Relaxed structures: Pm-3m PrMg(110) on R3c BiFeO3(11-20)

2 cells of PrMg(110) on 1 of BiFeO3(11-20), with [1-10] along [1-10-1]; the film is strained by +1.3% and +0.5% in the plane and −0.4% along its normal. The learned potential PET-MAD placed the film on the substrate, for up to three pairs of terminations. DFT then relaxed up to 6 Å on each side of the interface, with the rest of the substrate held and the rest of the film rigid, and the same atoms of each slab alone.

The interface (14 Bi, 14 Fe, 10 Mg, 42 O and 10 Pr atoms), relaxed in r2SCAN+rVV10:
90
Lattice="5.5861 0 0 0.056 7.88 0 0 0 46.08" pbc="T T F"
O 4.912 6.392 7.127
O 4.063 2.025 7.297
O 0.681 3.94 7.771
Bi 3.659 0.005 8.011
Bi 2.898 3.822 8.243
Fe 0.043 2.312 8.439
Fe 0.363 5.732 8.443
O 0.051 0.487 8.782
O 2.006 5.811 9.374
O 1.801 2.571 9.658
O 4.423 2.894 9.774
O 4.821 5.988 9.987
O 3.378 0.286 10.669
Fe 3.048 6.154 11.001
Bi 5.575 0.065 11.109
Fe 3.067 2.179 11.067
Bi 5.564 4.093 11.243
O 3.353 4.306 11.569
O 4.871 2.115 12.251
O 1.758 6.572 12.368
O 4.549 6.59 12.595
O 2.11 2.106 12.741
O 0.609 4.245 13.482
Bi 2.832 0.027 13.866
Fe 0.333 2.194 13.866
Bi 2.86 3.967 13.866
Fe 0.361 6.134 13.866
O 0.581 0.304 14.249
O 2.138 6.046 14.99
O 4.521 2.65 15.137
O 1.728 2.65 15.374
O 4.931 6.046 15.52
O 3.374 0.304 16.261
Bi 0.039 0.027 16.645
Fe 3.126 2.194 16.645
Bi 0.067 3.967 16.645
Fe 3.154 6.134 16.645
O 3.402 4.245 17.028
O 4.903 2.106 17.769
O 1.756 6.59 17.916
O 4.549 6.59 18.153
O 2.11 2.106 18.299
O 0.609 4.245 19.04
Bi 2.832 0.027 19.424
Fe 0.333 2.194 19.424
Bi 2.86 3.967 19.424
Fe 0.361 6.134 19.424
O 0.581 0.304 19.808
O 2.138 6.046 20.548
O 4.572 2.659 20.735
O 1.716 2.68 20.919
O 4.95 5.994 21.077
O 3.383 0.319 21.803
Bi 5.57 3.999 22.141
Bi 5.567 0.089 22.181
Fe 3.128 6.087 22.215
Fe 3.05 2.268 22.279
O 3.394 4.226 22.473
O 4.79 2.068 23.41
O 1.771 6.523 23.542
O 4.566 6.615 23.648
O 1.948 1.924 23.783
Bi 2.824 0.117 24.814
Fe 0.355 2.221 24.898
Fe 0.313 6.108 24.927
O 0.737 4.183 25.156
O 0.672 0.259 25.352
Bi 3.021 4.298 25.57
O 5.266 2.252 26.843
O 5.264 6.144 26.875
Pr 0.537 0.255 27.677
Pr 0.618 4.192 27.675
Mg 3.515 2.228 27.841
Mg 3.527 6.235 27.897
Pr 3.179 0.319 30.731
Mg 0.389 2.283 30.674
Mg 0.421 6.207 30.678
Pr 3.212 4.247 30.776
Pr 0.392 0.309 33.505
Mg 3.2 2.279 33.505
Pr 0.42 4.249 33.505
Mg 3.228 6.219 33.505
Pr 3.189 0.31 36.298
Mg 0.411 2.278 36.323
Pr 3.217 4.25 36.298
Mg 0.439 6.218 36.323
Pr 0.395 0.306 39.028
Mg 3.201 2.277 39.017
Pr 0.423 4.246 39.028
Mg 3.229 6.217 39.017

The strained slab of Pm-3m PrMg(110) alone (10 Mg and 10 Pr atoms), relaxed in r2SCAN+rVV10:
20
Lattice="5.5861 0 0 0.056 7.88 0 0 0 25.6" pbc="T T F"
Mg 3.405 2.291 7.223
Mg 3.433 6.231 7.223
Pr 0.599 0.321 7.449
Pr 0.627 4.261 7.449
Pr 3.389 0.321 9.985
Pr 3.417 4.261 9.985
Mg 0.61 2.292 10.094
Mg 0.638 6.232 10.094
Pr 0.597 0.322 12.801
Mg 3.404 2.292 12.801
Pr 0.625 4.262 12.801
Mg 3.432 6.232 12.801
Pr 3.393 0.322 15.594
Mg 0.615 2.291 15.619
Pr 3.421 4.262 15.594
Mg 0.643 6.231 15.619
Pr 0.599 0.319 18.323
Mg 3.405 2.29 18.313
Pr 0.627 4.259 18.323
Mg 3.433 6.23 18.313

The interface (14 Bi, 14 Fe, 10 Mg, 42 O and 10 Pr atoms), relaxed in r2SCAN+rVV10:
90
Lattice="5.5861 0 0 0.056 7.88 0 0 0 46.08" pbc="T T F"
O 1.522 2.334 7.125
O 3.666 6.381 7.284
O 0.535 4.787 7.6
Bi 2.455 4.112 7.972
Fe 5.257 6.23 8.186
Bi 2.62 0.006 8.415
O 0.269 0.144 8.406
Fe 0.297 2.053 8.412
O 4.515 2.692 9.451
O 2.014 6.145 9.549
O 1.663 2.656 9.775
O 4.798 6.052 10.014
O 3.372 0.372 10.652
Fe 3.112 2.246 11.003
Bi 0.065 3.957 11.03
Fe 3.115 6.069 11.057
Bi 0.062 7.845 11.069
O 3.373 4.194 11.42
O 4.91 2.113 12.151
O 1.757 6.564 12.352
O 4.549 6.59 12.534
O 2.11 2.106 12.68
O 0.609 4.245 13.421
Bi 2.832 0.027 13.805
Fe 0.333 2.194 13.805
Bi 2.86 3.967 13.805
Fe 0.361 6.134 13.805
O 0.581 0.304 14.188
O 2.138 6.046 14.929
O 4.521 2.65 15.076
O 1.728 2.65 15.313
O 4.931 6.046 15.459
O 3.374 0.304 16.2
Bi 0.039 0.027 16.584
Fe 3.126 2.194 16.584
Bi 0.067 3.967 16.584
Fe 3.154 6.134 16.584
O 3.402 4.245 16.967
O 4.903 2.106 17.708
O 1.756 6.59 17.855
O 4.549 6.59 18.092
O 2.11 2.106 18.238
O 0.609 4.245 18.979
Bi 2.832 0.027 19.363
Fe 0.333 2.194 19.363
Bi 2.86 3.967 19.363
Fe 0.361 6.134 19.363
O 0.581 0.304 19.747
O 2.138 6.046 20.487
O 4.58 2.654 20.712
O 1.72 2.707 20.825
O 4.953 5.921 21.033
O 3.359 0.278 21.719
Bi 5.537 4.053 22.088
Bi 5.534 0.117 22.191
Fe 3.013 2.259 22.186
Fe 3.099 6.091 22.196
O 3.382 4.218 22.477
O 4.6 1.903 23.429
O 1.749 1.83 23.539
O 1.802 6.554 23.585
O 4.563 6.624 23.639
Bi 2.787 0.224 24.724
Fe 0.23 2.211 24.849
Fe 0.31 6.113 24.933
O 0.598 4.106 25.155
O 0.648 0.36 25.373
Bi 2.91 3.794 25.624
O 4.756 2.232 26.704
O 1.038 6.094 26.872
Pr 0.107 0.2 27.613
Pr 0.202 4.105 27.665
Mg 2.823 6.092 27.808
Mg 3.093 2.067 27.974
Mg 0.152 2.11 30.636
Pr 2.934 0.123 30.716
Mg 0.194 6.05 30.659
Pr 2.97 4.079 30.777
Pr 0.128 0.138 33.498
Mg 2.935 2.108 33.498
Pr 0.156 4.078 33.498
Mg 2.963 6.048 33.498
Pr 2.925 0.138 36.291
Mg 0.147 2.107 36.316
Pr 2.953 4.078 36.291
Mg 0.175 6.047 36.316
Pr 0.131 0.135 39.021
Mg 2.937 2.105 39.01
Pr 0.159 4.075 39.021
Mg 2.965 6.045 39.01

The interface (14 Bi, 14 Fe, 10 Mg, 42 O and 10 Pr atoms), relaxed in r2SCAN+rVV10:
90
Lattice="5.5861 0 0 0.056 7.88 0 0 0 46.08" pbc="T T F"
O 1.236 6.651 7.071
O 1.953 2.045 7.427
Bi 2.511 0.028 8.071
O 0.556 4.12 8.074
Bi 2.807 3.88 8.325
Fe 0.474 5.918 8.563
Fe 0.45 2.299 8.687
O 0.591 0.458 8.998
O 2.131 5.901 9.57
O 4.46 2.699 9.667
O 1.821 2.822 9.993
O 4.902 6.094 10.008
O 3.373 0.312 10.832
Bi 0.006 0.077 11.213
Fe 3.163 2.195 11.194
Fe 3.128 6.19 11.155
Bi 5.613 4.102 11.293
O 3.432 4.306 11.611
O 4.884 2.174 12.316
O 1.757 6.551 12.478
O 4.549 6.59 12.678
O 2.11 2.106 12.825
O 0.609 4.245 13.565
Bi 2.832 0.027 13.949
Fe 0.333 2.194 13.949
Bi 2.86 3.967 13.949
Fe 0.361 6.134 13.949
O 0.581 0.304 14.333
O 2.138 6.046 15.073
O 4.521 2.65 15.22
O 1.728 2.65 15.457
O 4.931 6.046 15.604
O 3.374 0.304 16.344
Bi 0.039 0.027 16.728
Fe 3.126 2.194 16.728
Bi 0.067 3.967 16.728
Fe 3.154 6.134 16.728
O 3.402 4.245 17.112
O 4.903 2.106 17.852
O 1.756 6.59 17.999
O 4.549 6.59 18.236
O 2.11 2.106 18.383
O 0.609 4.245 19.123
Bi 2.832 0.027 19.507
Fe 0.333 2.194 19.507
Bi 2.86 3.967 19.507
Fe 0.361 6.134 19.507
O 0.581 0.304 19.891
O 2.138 6.046 20.631
O 4.553 2.659 20.78
O 1.713 2.656 21.003
O 4.933 6.031 21.151
O 3.39 0.311 21.896
Bi 5.569 0.066 22.219
Bi 5.558 3.956 22.237
Fe 3.1 6.085 22.319
Fe 3.024 2.242 22.393
O 3.385 4.224 22.552
O 4.818 2.121 23.421
O 1.806 6.523 23.682
O 4.571 6.512 23.765
O 1.927 2.026 23.895
Bi 3.34 0.037 25.04
Fe 0.452 2.205 24.963
Fe 0.525 6.152 24.986
O 0.03 4.2 25.255
O 5.56 0.342 25.422
Bi 3.375 3.996 25.592
O 1.153 2.265 26.924
O 1.033 6.169 26.968
Pr 0.147 0.299 27.746
Pr 0.169 4.194 27.757
Mg 2.843 6.198 27.88
Mg 2.828 2.207 28.029
Mg 0.351 2.24 30.771
Mg 0.375 6.176 30.767
Pr 3.121 0.26 30.858
Pr 3.146 4.209 30.87
Pr 0.327 0.269 33.604
Mg 3.134 2.239 33.604
Pr 0.355 4.209 33.604
Mg 3.162 6.179 33.604
Pr 3.124 0.27 36.398
Mg 0.346 2.238 36.423
Pr 3.152 4.21 36.398
Mg 0.374 6.178 36.423
Pr 0.33 0.267 39.127
Mg 3.136 2.237 39.116
Pr 0.358 4.207 39.127
Mg 3.164 6.177 39.116
